Relaxed structures from a DFT study of B on C's site at the intrinsic stacking fault on (111) in C (Fd-3m)

They can include metastable forms, forms that only their symmetry keeps from distorting, and reference structures, such as a clean host or a free molecule. Many lattices were held, and may come from another functional. Learned potentials proposed many of the starting structures, and made any amorphous part.

A periodic cell with the fault and a point defect at one site (1 B and 263 C atoms, charge -1), relaxed in r2SCAN:
264
Lattice="7.5537 -4.3611 0 0 8.7223 0 0 0 22.6721" pbc="T T T"
C 3.777 -2.181 1.513
C 6.295 -2.181 1.513
C 0.001 0 1.512
C 2.518 0 1.513
C 5.036 0 1.512
C 1.26 2.18 1.513
C 3.777 2.18 1.513
C 6.295 2.18 1.513
C 0 4.361 1.513
C 2.518 4.36 1.512
C 5.036 4.361 1.513
C 1.259 6.541 1.513
C 5.036 -2.908 2.027
C 1.259 -0.727 2.027
C 3.777 -0.727 2.027
C 6.294 -0.726 2.026
C 0 1.454 2.027
C 2.518 1.454 2.028
C 5.036 1.454 2.027
C 1.259 3.634 2.027
C 3.777 3.634 2.027
C 6.296 3.635 2.026
C 0 5.815 2.027
C 2.518 5.813 2.026
C 5.036 -2.908 3.569
C 1.26 -0.727 3.569
C 3.777 -0.727 3.569
C 6.294 -0.726 3.567
C 0.001 1.454 3.569
C 2.518 1.454 3.571
C 5.037 1.454 3.569
C 1.259 3.634 3.569
C 3.778 3.634 3.569
C 6.297 3.635 3.566
C 0.001 5.815 3.569
C 2.518 5.813 3.567
C 6.296 -3.634 4.083
C 5.036 -1.454 4.083
C 7.551 -1.452 4.08
C 1.259 0.727 4.085
C 3.778 0.727 4.085
C 6.295 0.727 4.083
C 2.518 2.908 4.086
C 5.04 2.91 4.08
C 1.259 5.087 4.083
C 3.777 5.087 4.083
C 0.001 7.269 4.083
C 2.518 7.264 4.08
C 6.296 -3.633 5.625
C 5.035 -1.454 5.625
C 7.551 -1.452 5.618
C 1.26 0.727 5.628
C 3.776 0.727 5.628
C 6.295 0.728 5.625
C 2.518 2.906 5.628
C 5.039 2.909 5.618
C 1.259 5.087 5.625
C 3.778 5.087 5.626
C 0.002 7.269 5.625
C 2.518 7.265 5.618
C 6.294 -2.179 6.138
C 0.002 0.001 6.14
C 2.518 -0.012 6.139
C 5.035 0.001 6.14
C 7.552 0.001 6.138
C 1.249 2.186 6.139
C 3.788 2.187 6.139
C 6.297 2.182 6.138
C 2.518 4.359 6.14
C 5.038 4.362 6.138
C 1.26 6.54 6.138
C 3.777 6.54 6.138
C 6.288 -2.181 7.684
C 0.003 0.002 7.683
C 2.518 -0.035 7.669
C 5.033 0.002 7.683
C 7.55 0.006 7.684
C 1.229 2.198 7.669
C 3.807 2.198 7.67
C 6.302 2.181 7.684
C 2.518 4.358 7.683
C 5.04 4.368 7.684
C 1.256 6.535 7.684
C 3.781 6.535 7.684
C 5.036 -2.907 8.193
C 7.547 -2.899 8.19
C 3.773 -0.737 8.19
C 6.292 -0.725 8.195
B 2.518 1.454 8.194
C 5.043 1.462 8.19
C 1.248 3.635 8.19
C 3.788 3.635 8.19
C 6.298 3.636 8.194
C 0 5.815 8.193
C 2.518 5.811 8.195
C 1.264 7.986 8.19
C 5.036 -2.908 9.737
C 1.261 -0.725 9.737
C 3.775 -0.725 9.736
C 6.294 -0.726 9.737
C 0.003 1.454 9.737
C 5.034 1.454 9.736
C 1.26 3.632 9.736
C 3.776 3.632 9.736
C 6.296 3.635 9.737
C 0 5.815 9.737
C 2.518 5.813 9.737
C 2.518 1.454 9.771
C 6.296 -3.633 10.255
C 2.518 -1.453 10.254
C 5.034 -1.453 10.255
C 1.264 0.729 10.266
C 3.773 0.729 10.266
C 6.294 0.728 10.255
C 0.001 2.907 10.255
C 2.518 2.903 10.266
C 5.036 2.907 10.255
C 1.259 5.086 10.255
C 3.778 5.086 10.255
C 0.002 7.269 10.255
C 6.294 -3.634 11.82
C 2.518 -1.453 11.82
C 5.036 -1.454 11.82
C 1.255 0.724 11.827
C 3.782 0.724 11.827
C 6.295 0.727 11.82
C 0.001 2.907 11.82
C 2.518 2.912 11.826
C 5.035 2.907 11.821
C 1.259 5.088 11.82
C 3.777 5.088 11.82
C 0 7.268 11.82
C 5.036 -2.908 12.342
C 7.553 -2.908 12.345
C 3.778 -0.727 12.345
C 6.295 -0.727 12.342
C 2.518 1.454 12.346
C 5.037 1.453 12.345
C 1.259 3.635 12.345
C 3.777 3.635 12.345
C 6.294 3.634 12.342
C 0 5.815 12.342
C 2.518 5.815 12.342
C 1.258 7.995 12.345
C 5.036 -2.908 13.906
C 7.553 -2.907 13.908
C 3.777 -0.728 13.908
C 6.295 -0.727 13.906
C 2.518 1.453 13.908
C 5.037 1.454 13.908
C 1.258 3.635 13.908
C 3.778 3.635 13.908
C 6.295 3.634 13.906
C 0 5.815 13.906
C 2.518 5.814 13.906
C 1.259 7.994 13.908
C 6.294 -3.634 14.425
C 5.036 -1.454 14.425
C 1.259 0.727 14.426
C 3.777 0.726 14.426
C 6.295 0.727 14.425
C 0 2.908 14.426
C 2.518 2.907 14.426
C 5.036 2.907 14.426
C 1.259 5.088 14.425
C 3.777 5.088 14.425
C 0 7.268 14.425
C 2.518 7.268 14.426
C 6.295 -3.635 15.965
C 2.518 -1.454 15.965
C 5.036 -1.454 15.965
C 1.259 0.726 15.965
C 3.777 0.726 15.965
C 6.295 0.726 15.965
C 0 2.907 15.965
C 2.518 2.907 15.965
C 5.036 2.907 15.965
C 1.259 5.088 15.965
C 3.777 5.088 15.965
C 0 7.268 15.965
C 3.777 -2.181 16.48
C 6.295 -2.181 16.48
C 0 -0.001 16.48
C 2.518 0 16.48
C 5.036 0 16.479
C 1.259 2.18 16.48
C 3.777 2.18 16.48
C 6.295 2.18 16.48
C 0 4.361 16.48
C 2.518 4.361 16.48
C 5.036 4.361 16.48
C 1.259 6.541 16.48
C 3.777 -2.181 18.02
C 6.295 -2.181 18.02
C 0 -0.001 18.02
C 2.518 -0.001 18.02
C 5.036 -0.001 18.02
C 1.259 2.18 18.02
C 3.777 2.18 18.02
C 6.295 2.18 18.02
C 0 4.361 18.02
C 2.518 4.361 18.02
C 5.036 4.361 18.02
C 1.259 6.541 18.02
C 5.036 -2.908 18.534
C 1.259 -0.727 18.534
C 3.777 -0.727 18.534
C 6.295 -0.727 18.534
C 0 1.453 18.534
C 2.518 1.453 18.534
C 5.036 1.453 18.534
C 1.259 3.634 18.534
C 3.777 3.634 18.534
C 6.295 3.634 18.534
C 0 5.814 18.534
C 2.518 5.814 18.534
C 5.036 -2.908 20.075
C 1.259 -0.727 20.075
C 3.777 -0.727 20.075
C 6.295 -0.727 20.075
C 0 1.453 20.075
C 2.518 1.453 20.075
C 5.036 1.453 20.075
C 1.259 3.634 20.075
C 3.777 3.634 20.075
C 6.295 3.634 20.075
C 0 5.814 20.075
C 2.518 5.814 20.075
C 6.295 -3.635 20.589
C 2.518 -1.454 20.589
C 5.036 -1.454 20.589
C 1.259 0.726 20.589
C 3.777 0.726 20.589
C 6.295 0.726 20.589
C 0 2.907 20.589
C 2.518 2.907 20.589
C 5.036 2.907 20.589
C 1.259 5.087 20.589
C 3.777 5.087 20.589
C 0 7.268 20.589
C 6.295 -3.635 22.13
C 2.518 -1.454 22.13
C 5.036 -1.454 22.13
C 1.26 0.726 22.13
C 3.777 0.726 22.13
C 6.295 0.726 22.13
C 0 2.907 22.13
C 2.518 2.907 22.13
C 5.036 2.907 22.13
C 1.26 5.087 22.13
C 3.777 5.087 22.13
C 0.001 7.268 22.13
C 3.777 -2.181 22.644
C 6.295 -2.181 22.644
C 0.001 0 22.644
C 2.518 0 22.644
C 5.036 0 22.644
C 1.259 2.18 22.644
C 3.777 2.18 22.644
C 6.295 2.18 22.644
C 0 4.361 22.644
C 2.518 4.36 22.644
C 5.036 4.361 22.644
C 1.259 6.541 22.644

A periodic cell with the fault and a point defect at one site (1 B and 263 C atoms, charge -1), relaxed in r2SCAN:
264
Lattice="7.5537 -4.3611 0 0 8.7223 0 0 0 22.6721" pbc="T T T"
C 6.288 -2.181 1.515
C 0.003 0.001 1.515
C 2.518 -0.035 1.502
C 5.033 0.001 1.514
C 7.55 0.006 1.515
C 1.229 2.197 1.502
C 3.807 2.197 1.502
C 6.302 2.18 1.516
C 2.518 4.357 1.515
C 5.04 4.367 1.515
C 1.256 6.535 1.515
C 3.781 6.535 1.515
C 5.036 -2.908 2.025
C 7.547 -2.9 2.021
C 3.773 -0.737 2.021
C 6.292 -0.725 2.025
B 2.518 1.453 2.027
C 5.042 1.462 2.021
C 1.249 3.635 2.021
C 3.788 3.635 2.021
C 6.298 3.636 2.025
C 0 5.814 2.025
C 2.518 5.811 2.025
C 1.263 7.985 2.021
C 5.036 -2.908 3.57
C 1.261 -0.726 3.569
C 3.776 -0.726 3.569
C 6.294 -0.727 3.569
C 0.002 1.454 3.569
C 2.518 1.453 3.608
C 5.034 1.454 3.569
C 1.26 3.632 3.569
C 3.776 3.632 3.569
C 6.296 3.634 3.569
C 0 5.814 3.57
C 2.518 5.813 3.569
C 6.296 -3.634 4.083
C 2.518 -1.454 4.082
C 5.034 -1.453 4.083
C 1.262 0.728 4.095
C 3.774 0.728 4.095
C 6.293 0.727 4.083
C 0 2.907 4.082
C 2.518 2.903 4.095
C 5.036 2.907 4.082
C 1.259 5.086 4.083
C 3.777 5.086 4.083
C 0.002 7.269 4.083
C 6.295 -3.635 5.627
C 2.518 -1.454 5.626
C 5.037 -1.454 5.627
C 1.253 0.723 5.632
C 3.783 0.723 5.632
C 6.295 0.726 5.627
C 0 2.907 5.626
C 2.518 2.914 5.632
C 5.036 2.907 5.626
C 1.259 5.088 5.627
C 3.777 5.088 5.627
C 0 7.268 5.627
C 3.777 -2.181 6.14
C 6.295 -2.181 6.14
C 2.518 -0.001 6.142
C 5.038 -0.001 6.145
C 1.259 2.18 6.142
C 3.778 2.181 6.142
C 6.295 2.18 6.14
C 0 4.361 6.14
C 2.518 4.363 6.145
C 5.036 4.361 6.14
C 7.552 4.36 6.145
C 1.259 6.541 6.14
C 3.777 -2.181 7.683
C 6.295 -2.181 7.683
C 2.518 -0.001 7.684
C 5.038 -0.001 7.685
C 1.259 2.18 7.684
C 3.778 2.181 7.683
C 6.295 2.18 7.683
C 0 4.361 7.683
C 2.518 4.363 7.685
C 5.036 4.361 7.683
C 7.552 4.36 7.685
C 1.259 6.541 7.683
C 5.036 -2.908 8.198
C 1.259 -0.727 8.198
C 3.778 -0.728 8.198
C 6.296 -0.728 8.199
C 0 1.453 8.198
C 2.518 1.453 8.197
C 5.036 1.453 8.198
C 1.259 3.634 8.198
C 3.777 3.634 8.198
C 6.294 3.634 8.199
C 0 5.815 8.197
C 2.518 5.815 8.199
C 5.036 -2.908 9.738
C 1.259 -0.727 9.738
C 3.778 -0.727 9.738
C 6.296 -0.728 9.739
C 0 1.453 9.738
C 2.518 1.453 9.738
C 5.036 1.453 9.738
C 1.259 3.634 9.738
C 3.777 3.634 9.738
C 6.294 3.634 9.739
C 0 5.814 9.738
C 2.518 5.815 9.739
C 6.295 -3.635 10.257
C 2.518 -1.454 10.257
C 5.036 -1.454 10.257
C 1.259 0.726 10.256
C 3.777 0.727 10.257
C 6.295 0.726 10.257
C 0.001 2.907 10.257
C 2.518 2.907 10.256
C 5.036 2.907 10.257
C 1.259 5.088 10.257
C 3.777 5.088 10.257
C 0 7.268 10.257
C 6.295 -3.635 11.82
C 2.518 -1.454 11.82
C 5.036 -1.454 11.82
C 1.259 0.726 11.82
C 3.777 0.726 11.82
C 6.295 0.726 11.82
C 0.001 2.907 11.82
C 2.518 2.907 11.82
C 5.036 2.907 11.82
C 1.259 5.088 11.82
C 3.777 5.088 11.82
C 0 7.268 11.82
C 5.036 -2.908 12.342
C 1.259 -0.727 12.342
C 3.778 -0.727 12.342
C 6.295 -0.727 12.342
C 0.001 1.453 12.342
C 2.518 1.453 12.342
C 5.036 1.453 12.342
C 1.259 3.634 12.342
C 3.777 3.634 12.342
C 6.295 3.634 12.342
C 0 5.814 12.342
C 2.518 5.815 12.342
C 5.036 -2.908 13.905
C 1.259 -0.727 13.905
C 3.777 -0.727 13.905
C 6.295 -0.727 13.905
C 0 1.453 13.905
C 2.518 1.453 13.905
C 5.036 1.453 13.905
C 1.259 3.634 13.905
C 3.777 3.634 13.905
C 6.295 3.634 13.905
C 0 5.814 13.905
C 2.518 5.814 13.905
C 6.295 -3.635 14.424
C 2.518 -1.454 14.424
C 5.036 -1.454 14.424
C 1.259 0.726 14.424
C 3.777 0.726 14.423
C 6.295 0.726 14.424
C 0 2.907 14.424
C 2.518 2.907 14.424
C 5.036 2.907 14.424
C 1.259 5.088 14.424
C 3.777 5.088 14.424
C 0 7.268 14.424
C 6.295 -3.635 15.963
C 2.518 -1.454 15.963
C 5.036 -1.454 15.963
C 1.26 0.726 15.963
C 3.777 0.727 15.963
C 6.295 0.726 15.963
C 0 2.907 15.963
C 2.518 2.907 15.963
C 5.036 2.907 15.963
C 1.259 5.087 15.963
C 3.777 5.088 15.963
C 0 7.268 15.963
C 3.777 -2.181 16.478
C 6.295 -2.181 16.478
C 0.001 0 16.477
C 2.518 0 16.478
C 5.036 0 16.477
C 1.259 2.18 16.478
C 3.777 2.18 16.478
C 6.295 2.18 16.477
C 0 4.361 16.478
C 2.518 4.36 16.477
C 5.036 4.361 16.478
C 1.259 6.541 16.477
C 3.777 -2.181 18.018
C 6.295 -2.181 18.019
C 0.001 0 18.018
C 2.518 0 18.019
C 5.036 0 18.018
C 1.259 2.18 18.019
C 3.777 2.18 18.019
C 6.295 2.18 18.018
C 0 4.361 18.018
C 2.518 4.36 18.018
C 5.036 4.361 18.018
C 1.259 6.541 18.018
C 5.036 -2.908 18.533
C 1.259 -0.727 18.533
C 3.777 -0.727 18.533
C 6.294 -0.727 18.532
C 0 1.453 18.533
C 2.518 1.453 18.534
C 5.036 1.453 18.533
C 1.259 3.634 18.533
C 3.777 3.634 18.533
C 6.296 3.634 18.532
C 0 5.814 18.533
C 2.518 5.813 18.531
C 5.036 -2.908 20.074
C 1.26 -0.728 20.074
C 3.777 -0.728 20.074
C 6.293 -0.727 20.072
C 0 1.454 20.074
C 2.518 1.453 20.076
C 5.036 1.454 20.074
C 1.259 3.633 20.074
C 3.778 3.633 20.074
C 6.296 3.635 20.071
C 0 5.814 20.074
C 2.518 5.812 20.071
C 6.296 -3.634 20.587
C 5.035 -1.454 20.587
C 7.55 -1.452 20.584
C 1.259 0.726 20.59
C 3.777 0.726 20.59
C 6.294 0.727 20.587
C 2.518 2.907 20.59
C 5.04 2.909 20.584
C 1.259 5.086 20.587
C 3.777 5.087 20.587
C 0.001 7.268 20.587
C 2.518 7.264 20.584
C 6.295 -3.634 22.129
C 5.035 -1.454 22.129
C 7.551 -1.453 22.122
C 1.26 0.727 22.132
C 3.776 0.727 22.132
C 6.294 0.727 22.129
C 2.518 2.906 22.133
C 5.039 2.909 22.122
C 1.259 5.086 22.129
C 3.777 5.087 22.129
C 0.001 7.268 22.129
C 2.518 7.265 22.122
C 6.293 -2.18 22.642
C 0.001 0 22.644
C 2.518 -0.012 22.643
C 5.034 0 22.644
C 7.552 0 22.642
C 1.249 2.186 22.643
C 3.787 2.186 22.643
C 6.296 2.181 22.642
C 2.518 4.359 22.644
C 5.038 4.361 22.642
C 1.259 6.539 22.642
C 3.777 6.539 22.642

A periodic cell with the fault and a point defect at one site (1 B and 263 C atoms, charge -1), relaxed in r2SCAN:
264
Lattice="7.5537 -4.3611 0 0 8.7223 0 0 0 22.6721" pbc="T T T"
C 3.776 -2.18 1.513
C 6.296 -2.182 1.513
C 2.516 0.001 1.513
C 5.036 0 1.514
C 1.259 2.179 1.513
C 3.778 2.182 1.513
C 6.297 2.183 1.513
C 0 4.36 1.513
C 2.518 4.362 1.514
C 5.038 4.362 1.513
C 1.258 6.544 1.513
C 0 0 1.552
C 5.037 -2.907 2.026
C 1.256 -0.725 2.038
C 3.776 -0.725 2.026
C 6.295 -0.728 2.027
C 0.001 1.45 2.038
C 2.518 1.454 2.026
C 5.038 1.455 2.026
C 1.259 3.633 2.026
C 3.779 3.636 2.026
C 6.298 3.636 2.038
C 0 5.816 2.026
C 2.517 5.816 2.027
C 5.036 -2.907 3.569
C 1.265 -0.73 3.576
C 3.777 -0.727 3.57
C 6.296 -0.726 3.57
C 0.001 1.461 3.576
C 2.518 1.454 3.569
C 5.036 1.454 3.57
C 1.259 3.635 3.57
C 3.777 3.634 3.57
C 6.29 3.631 3.576
C 0.001 5.815 3.57
C 2.519 5.815 3.57
C 6.295 -3.633 4.086
C 2.52 -1.454 4.089
C 5.037 -1.453 4.084
C 1.26 0.727 4.086
C 3.777 0.727 4.084
C 6.295 0.727 4.084
C 0.001 2.91 4.089
C 2.518 2.908 4.084
C 5.035 2.907 4.089
C 1.259 5.088 4.084
C 3.777 5.088 4.084
C 0.001 7.268 4.086
C 6.295 -3.633 5.627
C 2.52 -1.454 5.629
C 5.037 -1.453 5.627
C 1.26 0.727 5.627
C 3.777 0.727 5.626
C 6.295 0.727 5.627
C 0.001 2.91 5.629
C 2.518 2.908 5.626
C 5.035 2.907 5.629
C 1.26 5.088 5.627
C 3.778 5.088 5.627
C 0.001 7.268 5.627
C 3.778 -2.181 6.142
C 6.295 -2.18 6.142
C 0.001 0 6.141
C 2.519 0 6.142
C 5.037 0 6.141
C 1.26 2.181 6.142
C 3.777 2.18 6.142
C 6.295 2.181 6.142
C 0.001 4.362 6.142
C 2.519 4.361 6.141
C 5.036 4.361 6.142
C 1.26 6.542 6.142
C 3.778 -2.181 7.683
C 6.295 -2.18 7.683
C 0.001 0 7.683
C 2.519 0 7.683
C 5.036 0 7.683
C 1.26 2.181 7.683
C 3.777 2.18 7.684
C 6.295 2.181 7.683
C 0.001 4.362 7.684
C 2.519 4.361 7.683
C 5.036 4.361 7.683
C 1.26 6.542 7.683
C 5.037 -2.907 8.198
C 1.26 -0.727 8.198
C 3.778 -0.727 8.198
C 6.295 -0.726 8.198
C 0.001 1.454 8.198
C 2.518 1.454 8.198
C 5.036 1.454 8.198
C 1.26 3.635 8.198
C 3.777 3.634 8.198
C 6.295 3.634 8.198
C 0.001 5.815 8.198
C 2.519 5.815 8.198
C 5.037 -2.907 9.738
C 1.26 -0.727 9.738
C 3.778 -0.727 9.738
C 6.295 -0.727 9.738
C 0.001 1.454 9.738
C 2.518 1.454 9.738
C 5.036 1.454 9.738
C 1.26 3.634 9.738
C 3.777 3.634 9.738
C 6.295 3.634 9.737
C 0.001 5.815 9.738
C 2.518 5.815 9.738
C 6.295 -3.634 10.256
C 2.519 -1.454 10.256
C 5.037 -1.454 10.256
C 1.26 0.727 10.256
C 3.778 0.727 10.256
C 6.295 0.727 10.256
C 0.001 2.907 10.256
C 2.519 2.907 10.256
C 5.036 2.907 10.256
C 1.26 5.088 10.256
C 3.777 5.088 10.256
C 0.001 7.269 10.256
C 6.295 -3.634 11.819
C 2.518 -1.454 11.819
C 5.036 -1.454 11.819
C 1.26 0.727 11.819
C 3.778 0.727 11.819
C 6.295 0.727 11.819
C 0.001 2.907 11.819
C 2.519 2.907 11.819
C 5.036 2.907 11.819
C 1.26 5.088 11.819
C 3.777 5.088 11.819
C 0.001 7.268 11.819
C 5.036 -2.908 12.342
C 1.259 -0.727 12.342
C 3.777 -0.727 12.342
C 6.295 -0.727 12.342
C 0.001 1.453 12.342
C 2.519 1.453 12.342
C 5.036 1.454 12.342
C 1.26 3.634 12.342
C 3.778 3.634 12.341
C 6.295 3.634 12.341
C 0.001 5.815 12.342
C 2.518 5.815 12.342
C 5.036 -2.908 13.905
C 1.259 -0.727 13.904
C 3.777 -0.727 13.904
C 6.295 -0.727 13.904
C 0.001 1.453 13.904
C 2.518 1.453 13.905
C 5.036 1.453 13.904
C 1.259 3.634 13.904
C 3.777 3.634 13.904
C 6.295 3.634 13.904
C 0 5.815 13.905
C 2.518 5.814 13.904
C 6.295 -3.635 14.423
C 2.518 -1.454 14.423
C 5.036 -1.454 14.423
C 1.259 0.726 14.423
C 3.777 0.727 14.423
C 6.295 0.726 14.423
C 0.001 2.907 14.423
C 2.518 2.907 14.423
C 5.037 2.907 14.423
C 1.259 5.088 14.423
C 3.777 5.088 14.423
C 0 7.268 14.423
C 6.295 -3.635 15.963
C 2.518 -1.454 15.962
C 5.036 -1.454 15.963
C 1.259 0.726 15.963
C 3.778 0.727 15.963
C 6.295 0.726 15.963
C 0 2.907 15.962
C 2.519 2.907 15.963
C 5.037 2.907 15.962
C 1.259 5.087 15.963
C 3.777 5.088 15.963
C 0 7.268 15.963
C 3.776 -2.18 16.476
C 6.295 -2.181 16.477
C 0 0 16.479
C 2.518 0 16.477
C 5.036 0 16.477
C 1.26 2.18 16.477
C 3.778 2.181 16.476
C 6.295 2.18 16.477
C 0 4.359 16.476
C 2.518 4.361 16.477
C 5.036 4.361 16.477
C 1.259 6.541 16.477
C 3.776 -2.18 18.016
C 6.295 -2.181 18.018
C 0 0 18.021
C 2.518 0 18.018
C 5.036 0 18.019
C 1.26 2.18 18.018
C 3.779 2.181 18.016
C 6.296 2.18 18.018
C 0 4.359 18.016
C 2.518 4.361 18.019
C 5.036 4.361 18.018
C 1.259 6.541 18.018
C 5.033 -2.906 18.529
C 1.259 -0.727 18.535
C 3.777 -0.726 18.532
C 6.295 -0.728 18.532
C 0 1.454 18.535
C 2.522 1.456 18.529
C 5.037 1.454 18.532
C 1.26 3.633 18.532
C 3.778 3.635 18.532
C 6.295 3.634 18.535
C 0 5.811 18.529
C 2.517 5.815 18.532
C 5.034 -2.906 20.067
C 1.258 -0.726 20.077
C 3.777 -0.726 20.075
C 6.295 -0.728 20.074
C 0.001 1.453 20.077
C 2.521 1.455 20.067
C 5.037 1.454 20.074
C 1.26 3.633 20.074
C 3.778 3.635 20.074
C 6.296 3.635 20.078
C 0 5.812 20.067
C 2.517 5.815 20.075
C 6.285 -3.628 20.588
C 2.517 -1.453 20.589
C 5.034 -1.453 20.587
C 1.27 0.733 20.588
C 3.779 0.728 20.587
C 6.296 0.725 20.587
C 0 2.906 20.589
C 2.52 2.908 20.587
C 5.038 2.908 20.589
C 1.259 5.086 20.587
C 3.776 5.089 20.587
C 0.001 7.257 20.588
C 6.265 -3.617 22.118
C 2.515 -1.452 22.131
C 5.033 -1.447 22.132
C 1.289 0.745 22.118
C 3.784 0.727 22.132
C 6.291 0.721 22.132
C 0 2.904 22.131
C 2.522 2.914 22.132
C 5.039 2.909 22.131
C 1.263 5.082 22.132
C 3.77 5.088 22.132
C 0 7.234 22.118
C 3.774 -2.178 22.642
C 6.285 -2.179 22.638
B 0 0 22.644
C 2.524 0.009 22.637
C 5.036 0 22.641
C 1.27 2.182 22.638
C 3.78 2.183 22.642
C 6.299 2.171 22.638
C 0 4.358 22.642
C 2.518 4.361 22.641
C 5.03 4.37 22.637
C 1.255 6.532 22.638
